Relaxed surfaces of RuIn3 (P42/mnm)

Miller indices refer to the conventional cell with roughly a = 7.0 Å, c = 7.3 Å. A slab's termination, or an adsorbate's site, needn't be the most stable one. Unless it was free, the lattice is the bulk crystal's, which may come from another functional.

A (212) slab (60 In and 20 Ru atoms), relaxed in r2SCAN with the first 24 atoms held:
80
Lattice="10.1283 0 0 -4.8701 14.9302 0 0 0 26.3222" pbc="T T F"
In 5.746 3.412 11.085
In -1.61 10.924 11.215
Ru 4.692 14.641 11.152
In 2.823 2.573 11.971
In 5.452 10.038 11.971
In 2.387 9.152 12.727
Ru 6.212 5.435 12.79
In -0.099 1.734 12.857
In -4.189 12.988 13.014
In 3.454 5.57 13.144
Ru -0.372 9.274 13.086
Ru 1.148 4.194 13.237
In 0.388 6.734 13.161
In 7.451 7.898 13.179
In 3.017 14.199 13.161
In 4.965 0.48 13.308
Ru 4.692 8.033 13.533
In 0.876 11.734 13.466
In 8.518 4.316 13.595
In 5.452 3.43 14.351
In -2.047 10.895 14.351
In 2.387 2.545 15.107
In 5.159 10.057 15.237
Ru 1.342 13.758 15.17
In 7.62 0.627 7.376
In 8.234 3.778 8.038
In 5.261 4.952 8.035
In 4.535 0.1 8.131
In 2.315 6.293 8.107
In 7.424 7.341 8.14
In -2.259 12.716 8.227
Ru 0.798 4.029 8.28
Ru 4.706 7.567 8.378
In 0.003 10.864 8.378
Ru 5.996 2.418 8.539
In 4.895 13.771 8.503
In 3.216 2.763 8.775
In 5.781 9.966 8.795
Ru -0.502 6.048 8.882
In 0.24 1.691 9.419
In 2.813 9.193 9.36
Ru -3.906 12.056 10.325
In 7.26 0.862 10.427
In -0.109 8.259 10.385
In 3.439 12.17 10.68
In 0.427 13.339 10.695
Ru 4.489 0.971 10.754
In 0.758 4.661 10.758
In 7.874 5.769 10.791
Ru 1.145 10.74 10.788
In -2.676 14.524 10.841
In 4.969 7.055 10.909
In 5.95 6.396 15.407
In -1.426 13.86 15.423
Ru -0.379 2.69 15.502
In 0.329 0.109 15.605
In 3.086 7.699 15.575
In 0.06 8.78 15.561
Ru -3.712 12.514 15.586
In 7.433 1.263 15.694
In 0.907 5.191 15.825
Ru 4.655 1.443 15.924
In 3.61 12.625 16.18
In 8.122 4.252 16.949
In 0.655 11.769 16.955
In 5.14 3.486 17.495
Ru 1.323 7.347 17.513
In -2.307 10.643 17.568
Ru 5.121 10.915 17.713
In 0.692 14.574 17.778
Ru 6.256 5.875 17.937
In 2.866 0.75 17.994
In 0.609 2.525 17.986
Ru 0.117 9.39 18.039
In -1.546 7.213 18.212
In 3.642 6.173 18.254
In 2.801 9.803 18.286
In -3.873 13.235 18.302
In 5.726 8.463 18.38
In 0.719 5.223 19.007
